Relaxed structures from a DFT study of the Ga vacancy at the threading edge (a-type) dislocation in GaN (P63mc)

They can include metastable forms and reference structures, such as a clean host or a free molecule. Learned potentials proposed many of the starting structures, and made any amorphous part.

The defect in the dipole's cell (Ga339N340, charge -3), relaxed in r2SCAN:
679
Lattice="27.1054 0 -0.0001 1.511 27.6512 -0.0001 0 0 10.3674" pbc="T T T"
Ga 22.721 7.032 -0.001
Ga 17.971 9.8 0.001
Ga 21.073 9.768 0.003
Ga 14.909 9.942 0
Ga 24.165 9.852 0.006
Ga 11.894 10.13 0.001
Ga 27.189 10.054 0.006
Ga 3.007 10.381 0
Ga 19.516 12.534 0.001
Ga 22.577 12.564 0.006
Ga 25.578 12.78 0.009
Ga 13.502 12.899 -0.001
Ga 1.434 13.068 0.005
Ga 10.526 13.127 0.002
Ga 4.444 13.272 0.005
Ga 7.51 13.29 0.004
Ga 23.998 15.487 0.021
Ga 26.96 15.783 0.008
Ga 12.085 15.866 0.001
Ga 2.88 15.981 0.008
Ga 9.046 16.018 0.005
Ga 5.961 16.06 0.006
Ga 25.293 18.497 0.016
Ga 1.241 18.69 0.01
Ga 10.633 18.747 0.001
Ga 4.361 18.798 0.006
Ga 7.504 18.816 0.004
Ga 18.94 21.092 0.018
Ga 26.447 21.326 0.014
Ga 2.628 21.483 0.003
Ga 5.885 21.553 0.001
Ga 24.521 23.894 0.006
Ga 27.929 24.087 -0.001
Ga 26.133 26.654 -0.001
Ga 22.382 18.148 0.052
Ga 23.111 21.109 0.085
N 17.972 9.806 1.946
N 21.076 9.772 1.947
N 24.17 9.86 1.949
N 14.905 9.955 1.947
N 11.877 10.149 1.946
N 27.204 10.071 1.949
N 3.031 10.385 1.929
N 8.941 10.421 1.928
N 5.986 10.655 1.906
N 19.517 12.536 1.935
N 22.571 12.571 1.94
N 16.502 12.704 1.94
N 25.564 12.804 1.949
N 13.508 12.919 1.944
N 1.427 13.08 1.944
N 10.531 13.139 1.941
N 4.432 13.3 1.936
N 7.522 13.318 1.935
N 21.024 15.228 1.908
N 18.054 15.426 1.923
N 15.089 15.687 1.939
N 26.949 15.8 1.948
N 12.091 15.882 1.943
N 2.871 15.995 1.946
N 9.056 16.032 1.944
N 5.962 16.071 1.946
N 19.609 18.085 1.892
N 16.729 18.434 1.922
N 25.289 18.515 1.946
N 13.709 18.617 1.939
N 7.507 18.816 1.949
N 10.633 18.752 1.945
N 15.624 21.263 1.946
N 12.367 21.428 1.95
N 19.524 1.533 1.96
N 16.196 1.585 1.959
N 22.861 1.578 1.961
N 12.829 1.732 1.959
N 26.252 1.726 1.961
N 2.559 1.904 1.964
N 9.431 1.914 1.962
N 5.998 2.079 1.97
N 17.883 4.277 1.957
N 21.166 4.265 1.958
N 24.474 4.338 1.959
N 14.589 4.369 1.957
N 0.729 4.498 1.962
N 11.25 4.531 1.96
N 4.164 4.708 1.97
N 7.825 4.724 1.969
N 19.524 7.006 1.954
N 22.734 7.031 1.955
N 16.321 7.071 1.953
N 13.121 7.214 1.955
N 25.956 7.15 1.956
N 2.089 7.371 1.955
N 9.895 7.415 1.953
N 5.209 7.801 1.955
N 6.779 7.81 1.956
N 23.973 15.529 1.951
N 22.296 18.253 1.958
N 1.241 18.693 1.95
N 4.363 18.797 1.95
N 18.969 21.026 1.963
N 23.213 21.148 1.971
N 26.48 21.316 1.961
N 2.64 21.468 1.956
N 5.89 21.539 1.955
N 9.13 21.524 1.953
N 21.036 23.665 1.967
N 17.57 23.826 1.959
N 24.547 23.9 1.965
N 14.171 24.032 1.954
N 27.941 24.065 1.96
N 4.192 24.208 1.959
N 10.826 24.191 1.956
N 7.511 24.253 1.958
N 19.358 26.461 1.962
N 22.719 26.469 1.964
N 15.964 26.61 1.959
N 26.141 26.636 1.962
N 2.439 26.803 1.961
N 12.571 26.795 1.958
N 5.831 26.955 1.963
N 9.188 26.953 1.962
Ga 20.442 19.729 2.482
Ga 17.854 0.666 2.586
Ga 21.197 0.671 2.587
Ga 14.484 0.805 2.585
Ga 24.587 0.818 2.59
Ga 0.887 0.99 2.59
Ga 11.095 0.987 2.587
Ga 4.309 1.161 2.587
Ga 7.686 1.161 2.585
Ga 16.219 3.429 2.588
Ga 19.522 3.376 2.589
Ga 22.834 3.42 2.59
Ga 12.886 3.574 2.587
Ga 26.187 3.561 2.59
Ga 2.482 3.745 2.593
Ga 9.504 3.758 2.591
Ga 5.996 3.958 2.594
Ga 17.908 6.116 2.591
Ga 21.136 6.103 2.592
Ga 14.684 6.209 2.59
Ga 24.376 6.175 2.592
Ga 0.529 6.331 2.592
Ga 11.45 6.369 2.588
Ga 3.815 6.528 2.593
Ga 8.176 6.545 2.592
Ga 19.518 8.841 2.595
Ga 16.397 8.908 2.595
Ga 22.651 8.866 2.597
Ga 25.757 8.983 2.599
Ga 13.322 9.054 2.595
Ga 1.693 9.195 2.599
Ga 10.291 9.244 2.597
Ga 4.606 9.556 2.593
Ga 7.376 9.57 2.592
Ga 17.972 11.635 2.594
Ga 21.056 11.6 2.595
Ga 24.131 11.692 2.599
Ga 14.944 11.799 2.593
Ga 27.136 11.918 2.597
Ga 11.945 11.999 2.593
Ga 2.996 12.207 2.597
Ga 8.97 12.242 2.595
Ga 5.981 12.411 2.596
Ga 19.499 14.349 2.589
Ga 22.575 14.388 2.597
Ga 16.504 14.541 2.585
Ga 25.541 14.654 2.598
Ga 13.53 14.77 2.589
Ga 1.411 14.916 2.598
Ga 10.531 14.973 2.593
Ga 4.431 15.107 2.599
Ga 7.501 15.125 2.597
Ga 21.036 17.006 2.569
Ga 18.084 17.25 2.576
Ga 23.869 17.404 2.59
Ga 15.162 17.539 2.583
Ga 26.861 17.646 2.599
Ga 12.134 17.724 2.589
Ga 2.824 17.824 2.597
Ga 5.938 17.896 2.595
Ga 9.056 17.86 2.593
Ga 17.184 20.238 2.555
Ga 24.85 20.333 2.568
Ga 13.941 20.448 2.575
Ga 28.144 20.521 2.586
Ga 4.28 20.629 2.59
Ga 7.506 20.65 2.589
Ga 10.723 20.586 2.585
Ga 19.258 22.874 2.583
Ga 22.87 22.893 2.583
Ga 15.814 23.096 2.578
Ga 26.281 23.139 2.582
Ga 2.543 23.301 2.587
Ga 12.46 23.266 2.581
Ga 5.86 23.377 2.588
Ga 9.154 23.364 2.586
Ga 21.042 25.547 2.583
Ga 17.63 25.68 2.58
Ga 24.468 25.72 2.588
Ga 14.228 25.873 2.583
Ga 27.876 25.897 2.588
Ga 10.849 26.038 2.584
Ga 4.163 26.051 2.587
Ga 7.509 26.102 2.586
N 20.386 19.881 4.435
N 14.481 0.837 4.549
N 19.522 3.397 4.55
N 16.22 3.451 4.549
N 12.895 3.594 4.549
N 17.912 6.125 4.545
N 21.129 6.113 4.545
N 14.709 6.214 4.543
N 24.35 6.183 4.545
N 0.447 6.326 4.542
N 11.535 6.362 4.54
N 3.559 6.493 4.523
N 8.437 6.512 4.522
N 19.515 8.839 4.54
N 16.4 8.902 4.538
N 22.644 8.861 4.541
N 13.339 9.041 4.537
N 25.741 8.972 4.54
N 1.658 9.174 4.535
N 10.332 9.225 4.534
N 4.535 9.544 4.506
N 7.451 9.559 4.506
N 17.964 11.623 4.533
N 21.055 11.588 4.534
N 24.139 11.673 4.538
N 14.937 11.781 4.534
N 27.15 11.89 4.538
N 11.941 11.98 4.537
N 2.996 12.199 4.529
N 8.976 12.237 4.528
N 5.984 12.375 4.518
N 19.497 14.334 4.519
N 22.584 14.364 4.529
N 16.496 14.523 4.524
N 25.578 14.604 4.535
N 13.52 14.747 4.534
N 1.431 14.896 4.538
N 10.523 14.96 4.535
N 4.444 15.087 4.534
N 7.496 15.106 4.533
N 21.033 16.994 4.488
N 18.092 17.237 4.5
N 23.977 17.289 4.514
N 15.162 17.514 4.529
N 26.897 17.617 4.542
N 12.131 17.707 4.536
N 2.841 17.809 4.541
N 9.052 17.848 4.539
N 5.943 17.886 4.54
N 17.177 20.238 4.514
N 24.923 20.308 4.536
N 13.937 20.444 4.536
N 28.162 20.521 4.546
N 4.286 20.631 4.547
N 10.72 20.584 4.542
N 7.506 20.651 4.545
N 15.809 23.116 4.546
N 12.456 23.281 4.546
N 5.862 23.392 4.549
N 9.153 23.376 4.548
N 17.621 25.722 4.548
N 14.223 25.903 4.548
N 17.851 0.696 4.553
N 21.2 0.702 4.554
N 24.586 0.851 4.553
N 0.886 1.023 4.554
N 11.095 1.015 4.551
N 4.312 1.196 4.558
N 7.682 1.194 4.557
N 22.831 3.444 4.551
N 26.177 3.584 4.551
N 2.466 3.762 4.558
N 9.52 3.773 4.556
N 5.997 4.023 4.57
N 19.238 22.925 4.555
N 22.854 22.981 4.558
N 26.288 23.169 4.554
N 2.549 23.323 4.551
N 21.038 25.584 4.56
N 24.469 25.758 4.556
N 27.88 25.933 4.553
N 4.168 26.081 4.553
N 7.509 26.123 4.551
N 10.844 26.063 4.55
N 21.76 19.875 4.985
Ga 4.882 7.715 5.088
Ga 7.109 7.727 5.088
Ga 19.66 18.115 5.137
Ga 18.906 21.079 5.128
Ga 23.182 21.13 5.109
Ga 19.524 1.549 5.178
Ga 16.194 1.604 5.177
Ga 22.863 1.599 5.18
Ga 26.248 1.748 5.18
Ga 12.828 1.755 5.176
Ga 2.555 1.927 5.18
Ga 9.433 1.935 5.177
Ga 5.997 2.113 5.176
Ga 17.883 4.286 5.179
Ga 21.164 4.276 5.18
Ga 14.594 4.377 5.177
Ga 24.468 4.35 5.179
Ga 0.71 4.505 5.177
Ga 11.267 4.534 5.173
Ga 4.12 4.727 5.181
Ga 7.87 4.741 5.18
Ga 19.522 7.008 5.182
Ga 22.721 7.032 5.183
Ga 16.333 7.069 5.18
Ga 25.911 7.146 5.182
Ga 13.166 7.205 5.178
Ga 1.944 7.354 5.181
Ga 10.042 7.396 5.179
Ga 17.971 9.8 5.186
Ga 21.073 9.768 5.187
Ga 14.909 9.942 5.184
Ga 24.164 9.852 5.19
Ga 11.894 10.131 5.184
Ga 27.19 10.053 5.188
Ga 3.007 10.381 5.183
Ga 8.967 10.416 5.182
Ga 5.987 10.577 5.172
Ga 19.517 12.535 5.186
Ga 22.577 12.565 5.191
Ga 16.497 12.693 5.181
Ga 25.58 12.778 5.188
Ga 13.502 12.899 5.182
Ga 1.434 13.068 5.188
Ga 10.526 13.127 5.185
Ga 4.445 13.272 5.188
Ga 7.511 13.289 5.187
Ga 21.033 15.252 5.191
Ga 18.06 15.422 5.174
Ga 24.007 15.485 5.187
Ga 15.087 15.667 5.178
Ga 26.962 15.783 5.19
Ga 12.085 15.866 5.184
Ga 2.881 15.982 5.19
Ga 9.046 16.018 5.188
Ga 5.961 16.06 5.189
Ga 22.409 18.108 5.193
Ga 16.754 18.42 5.173
Ga 25.295 18.497 5.19
Ga 13.719 18.606 5.179
Ga 1.245 18.691 5.188
Ga 10.633 18.747 5.184
Ga 4.363 18.798 5.188
Ga 7.505 18.816 5.186
Ga 15.621 21.274 5.161
Ga 26.466 21.326 5.173
Ga 12.366 21.439 5.174
Ga 2.634 21.484 5.181
Ga 9.128 21.536 5.18
Ga 5.887 21.553 5.182
Ga 21.054 23.698 5.187
Ga 17.563 23.875 5.178
Ga 24.531 23.909 5.185
Ga 14.169 24.061 5.175
Ga 27.932 24.091 5.181
Ga 4.189 24.234 5.181
Ga 10.822 24.216 5.177
Ga 7.509 24.276 5.18
Ga 19.357 26.486 5.175
Ga 22.724 26.493 5.178
Ga 15.959 26.643 5.175
Ga 26.136 26.659 5.182
Ga 2.437 26.832 5.181
Ga 12.567 26.824 5.176
Ga 5.834 26.984 5.178
Ga 9.183 26.981 5.177
N 19.525 1.532 7.143
N 16.197 1.586 7.143
N 22.861 1.576 7.145
N 12.826 1.738 7.142
N 26.251 1.725 7.145
N 2.559 1.905 7.147
N 9.429 1.917 7.145
N 17.883 4.278 7.141
N 21.166 4.265 7.141
N 24.474 4.338 7.143
N 14.59 4.37 7.141
N 0.729 4.498 7.146
N 11.249 4.533 7.144
N 19.524 7.007 7.137
N 22.734 7.031 7.139
N 16.322 7.072 7.137
N 25.955 7.149 7.14
N 13.122 7.214 7.138
N 2.09 7.368 7.138
N 9.895 7.415 7.137
N 5.21 7.8 7.139
N 6.779 7.81 7.139
N 17.975 9.81 7.13
N 21.076 9.775 7.131
N 24.169 9.86 7.133
N 14.905 9.955 7.131
N 11.877 10.148 7.13
N 27.208 10.062 7.131
N 3.033 10.382 7.113
N 8.942 10.421 7.111
N 5.987 10.653 7.09
N 19.522 12.55 7.12
N 22.57 12.578 7.125
N 16.502 12.702 7.123
N 25.577 12.78 7.129
N 13.508 12.917 7.128
N 1.431 13.073 7.127
N 10.531 13.138 7.124
N 4.434 13.297 7.12
N 7.524 13.317 7.119
N 21.031 15.281 7.107
N 18.048 15.423 7.105
N 24.018 15.473 7.123
N 15.085 15.683 7.122
N 26.965 15.787 7.132
N 12.088 15.879 7.126
N 2.879 15.993 7.129
N 9.056 16.031 7.127
N 5.965 16.07 7.129
N 19.583 18.116 7.051
N 22.494 18.089 7.112
N 16.702 18.439 7.111
N 25.348 18.5 7.133
N 13.694 18.617 7.123
N 1.274 18.696 7.131
N 4.375 18.798 7.133
N 7.509 18.817 7.132
N 10.628 18.752 7.129
N 18.606 21.143 7.065
N 23.472 21.181 7.078
N 15.516 21.287 7.118
N 26.564 21.335 7.131
N 12.333 21.436 7.13
N 2.668 21.475 7.137
N 5.896 21.542 7.137
N 9.121 21.527 7.135
N 17.532 23.873 7.143
N 24.558 23.899 7.149
N 14.153 24.048 7.136
N 27.951 24.074 7.142
N 4.196 24.213 7.142
N 10.819 24.197 7.139
N 7.511 24.257 7.141
N 19.357 26.46 7.146
N 22.718 26.463 7.148
N 15.953 26.625 7.141
N 26.141 26.635 7.146
N 2.441 26.806 7.145
N 12.566 26.801 7.141
N 5.832 26.957 7.146
N 9.186 26.956 7.145
N 5.997 2.08 7.153
N 4.164 4.708 7.153
N 7.825 4.725 7.153
N 21.034 23.64 7.159
Ga 22.133 19.949 7.571
Ga 18.075 17.25 7.743
Ga 19.92 19.937 7.692
Ga 17.855 0.667 7.769
Ga 21.196 0.667 7.771
Ga 14.48 0.814 7.77
Ga 24.586 0.817 7.774
Ga 0.888 0.992 7.774
Ga 11.092 0.992 7.771
Ga 4.309 1.163 7.771
Ga 7.685 1.163 7.769
Ga 16.219 3.431 7.771
Ga 19.523 3.375 7.773
Ga 22.833 3.419 7.773
Ga 12.885 3.578 7.771
Ga 26.187 3.561 7.774
Ga 2.483 3.745 7.777
Ga 9.503 3.76 7.775
Ga 5.996 3.959 7.777
Ga 17.908 6.117 7.775
Ga 21.136 6.103 7.776
Ga 14.685 6.21 7.773
Ga 24.376 6.174 7.776
Ga 0.529 6.33 7.775
Ga 11.45 6.37 7.772
Ga 3.816 6.527 7.777
Ga 8.176 6.546 7.776
Ga 19.519 8.843 7.779
Ga 16.399 8.91 7.778
Ga 22.65 8.866 7.781
Ga 25.757 8.982 7.783
Ga 13.322 9.054 7.778
Ga 1.696 9.19 7.784
Ga 10.291 9.243 7.78
Ga 4.607 9.554 7.777
Ga 7.377 9.569 7.776
Ga 17.976 11.642 7.777
Ga 21.057 11.604 7.779
Ga 24.13 11.692 7.783
Ga 14.944 11.797 7.776
Ga 27.146 11.903 7.782
Ga 11.945 11.998 7.776
Ga 3.001 12.203 7.781
Ga 8.97 12.241 7.778
Ga 5.983 12.409 7.78
Ga 19.51 14.37 7.771
Ga 22.574 14.4 7.778
Ga 16.502 14.538 7.77
Ga 25.572 14.615 7.785
Ga 13.527 14.767 7.773
Ga 1.426 14.908 7.782
Ga 10.53 14.971 7.777
Ga 4.438 15.104 7.783
Ga 7.503 15.123 7.781
Ga 21.04 17.091 7.758
Ga 24.006 17.292 7.808
Ga 15.144 17.533 7.767
Ga 26.916 17.631 7.782
Ga 12.125 17.72 7.773
Ga 2.845 17.82 7.782
Ga 5.945 17.894 7.78
Ga 9.054 17.858 7.777
Ga 17.018 20.265 7.76
Ga 25.048 20.324 7.785
Ga 13.885 20.452 7.763
Ga 28.198 20.523 7.776
Ga 4.295 20.63 7.775
Ga 7.505 20.65 7.774
Ga 10.705 20.587 7.77
Ga 19.189 22.895 7.755
Ga 22.911 22.903 7.776
Ga 15.787 23.111 7.756
Ga 26.305 23.148 7.768
Ga 2.552 23.306 7.771
Ga 12.45 23.271 7.764
Ga 5.862 23.38 7.771
Ga 9.151 23.366 7.769
Ga 21.04 25.537 7.765
Ga 17.615 25.705 7.767
Ga 24.471 25.722 7.774
Ga 14.22 25.884 7.767
Ga 27.88 25.903 7.773
Ga 10.846 26.042 7.768
Ga 4.165 26.054 7.771
Ga 7.509 26.104 7.77
N 17.851 0.696 9.736
N 21.2 0.701 9.737
N 14.481 0.837 9.734
N 24.585 0.848 9.737
N 0.885 1.022 9.738
N 11.095 1.015 9.736
N 4.312 1.195 9.742
N 7.682 1.194 9.741
N 19.522 3.397 9.734
N 22.831 3.443 9.734
N 16.22 3.451 9.733
N 12.895 3.594 9.733
N 26.177 3.583 9.735
N 2.466 3.762 9.742
N 9.52 3.773 9.74
N 17.912 6.125 9.728
N 21.129 6.113 9.729
N 14.709 6.213 9.726
N 24.35 6.183 9.729
N 0.447 6.325 9.726
N 11.534 6.362 9.724
N 3.559 6.493 9.707
N 8.437 6.512 9.706
N 19.515 8.838 9.723
N 16.4 8.902 9.722
N 22.644 8.861 9.724
N 13.339 9.041 9.721
N 25.741 8.972 9.723
N 1.657 9.174 9.72
N 10.332 9.225 9.718
N 4.535 9.544 9.69
N 7.45 9.559 9.69
N 17.963 11.622 9.715
N 21.055 11.587 9.718
N 24.139 11.673 9.721
N 14.936 11.78 9.718
N 27.149 11.891 9.724
N 11.941 11.979 9.721
N 2.996 12.199 9.713
N 8.976 12.237 9.712
N 5.984 12.375 9.702
N 19.494 14.332 9.699
N 22.589 14.361 9.708
N 16.492 14.52 9.709
N 25.573 14.607 9.725
N 13.519 14.746 9.718
N 1.429 14.896 9.722
N 10.523 14.96 9.719
N 4.443 15.087 9.718
N 7.496 15.106 9.717
N 21.04 16.996 9.67
N 18.088 17.229 9.675
N 23.959 17.296 9.736
N 15.161 17.514 9.712
N 26.896 17.616 9.725
N 12.13 17.707 9.721
N 2.839 17.809 9.727
N 9.051 17.848 9.723
N 5.942 17.886 9.725
N 20.258 19.825 9.718
N 21.805 19.854 9.685
N 17.183 20.246 9.728
N 24.895 20.306 9.741
N 13.937 20.445 9.728
N 28.152 20.521 9.737
N 4.283 20.631 9.733
N 10.719 20.585 9.729
N 7.505 20.651 9.73
N 19.232 22.918 9.732
N 22.845 22.951 9.739
N 15.806 23.116 9.727
N 26.285 23.164 9.736
N 2.547 23.322 9.735
N 12.455 23.281 9.73
N 5.861 23.391 9.733
N 9.152 23.376 9.732
N 21.038 25.586 9.74
N 17.62 25.722 9.737
N 24.465 25.749 9.74
N 14.222 25.903 9.733
N 27.878 25.93 9.738
N 4.167 26.08 9.737
N 7.509 26.122 9.735
N 10.844 26.063 9.735
N 5.997 4.023 9.754
Ga 4.881 7.715 10.272
Ga 7.108 7.727 10.272
Ga 19.652 18.072 10.349
Ga 19.525 1.548 10.362
Ga 16.195 1.604 10.361
Ga 22.863 1.599 10.363
Ga 26.247 1.746 10.364
Ga 12.828 1.754 10.361
Ga 2.554 1.926 10.364
Ga 9.433 1.934 10.361
Ga 5.997 2.113 10.36
Ga 17.883 4.286 10.363
Ga 21.165 4.275 10.364
Ga 24.468 4.35 10.363
Ga 14.594 4.376 10.36
Ga 0.71 4.504 10.36
Ga 11.267 4.534 10.357
Ga 4.12 4.727 10.365
Ga 7.869 4.741 10.364
Ga 19.522 7.007 10.366
Ga 16.333 7.069 10.364
Ga 25.911 7.146 10.365
Ga 13.166 7.205 10.361
Ga 1.944 7.354 10.366
Ga 10.042 7.396 10.363
Ga 8.967 10.416 10.366
Ga 5.987 10.577 10.356
Ga 16.496 12.691 10.365
Ga 21.035 15.248 10.356
Ga 18.057 15.418 10.356
Ga 15.086 15.667 10.362
Ga 16.756 18.416 10.354
Ga 13.72 18.606 10.364
Ga 15.626 21.277 10.358
Ga 12.367 21.44 10.362
Ga 9.127 21.536 10.366
Ga 21.053 23.702 10.357
Ga 17.564 23.87 10.358
Ga 14.169 24.06 10.358
Ga 4.188 24.233 10.365
Ga 10.822 24.215 10.361
Ga 7.509 24.275 10.364
Ga 19.357 26.487 10.359
Ga 22.724 26.492 10.362
Ga 15.959 26.642 10.361
Ga 2.436 26.831 10.365
Ga 12.567 26.823 10.361
Ga 5.833 26.983 10.363
Ga 9.183 26.981 10.361
